Relaxed point defects in Fe11O12 (P-1)

Each is one defect in a periodic cell, named by the atoms that it adds and removes. Nearby atoms may have rearranged, and its site needn't be the most stable one. Unless it was free, the lattice is the bulk crystal's, which may come from another functional.

One interstitial H atom (Fe22HO24, net moment 1 μB), relaxed in r2SCAN+U with the lattice free:
47
Lattice="-1.6154 -6.6638 0.0444 0.0459 -2.8459 -11.77 6.0767 2.8675 11.7958" pbc="T T T"
Fe -1.575 -8.759 -8.673
O 0.002 -4.359 -8.411
Fe -0.072 -6.352 -7.781
O 0.144 -8.36 -7.419
Fe 1.513 -3.782 -6.822
O 1.456 -5.943 -6.281
Fe 1.383 -8.04 -5.859
O 0.138 -3.652 -5.319
Fe -0.01 -5.653 -4.881
O 0.084 -7.584 -4.215
Fe 1.503 -3.1 -3.876
O 1.516 -5.288 -3.475
Fe 0.072 -0.76 -3.002
Fe 3.03 -0.664 -2.696
O 2.972 -2.884 -2.418
O -0.158 -2.841 -2.403
Fe 3.003 -4.951 -1.893
Fe -0.005 -4.952 -1.785
O 3.048 -6.991 -1.616
O 1.395 -0.407 -1.368
Fe 1.489 -2.37 -0.913
Fe 4.513 -2.406 -0.93
O 1.482 -4.384 -0.45
O 4.437 -4.532 -0.349
Fe 6.052 -0.023 0.035
O -0.039 -2.161 0.592
O 3.057 -2.232 0.634
Fe -0.066 -4.37 1.029
Fe 2.968 -4.275 1.021
O 2.993 -6.214 1.537
O 1.387 0.29 1.596
Fe 1.473 -1.716 1.87
Fe 4.504 -1.704 2.018
O 1.519 -3.77 2.384
O 4.454 -3.844 2.472
Fe 3.093 0.672 2.833
O 2.859 -1.459 3.461
Fe 2.994 -3.503 4.044
O 2.984 -5.582 4.405
Fe 4.579 -0.862 4.964
O 4.552 -2.867 5.53
H 3.721 -5.093 6.455
O 3.063 -0.575 6.46
Fe 3.011 -2.693 6.924
O 3.09 -4.906 7.172
Fe 4.558 -0.335 7.863
O 4.668 -2.408 8.417
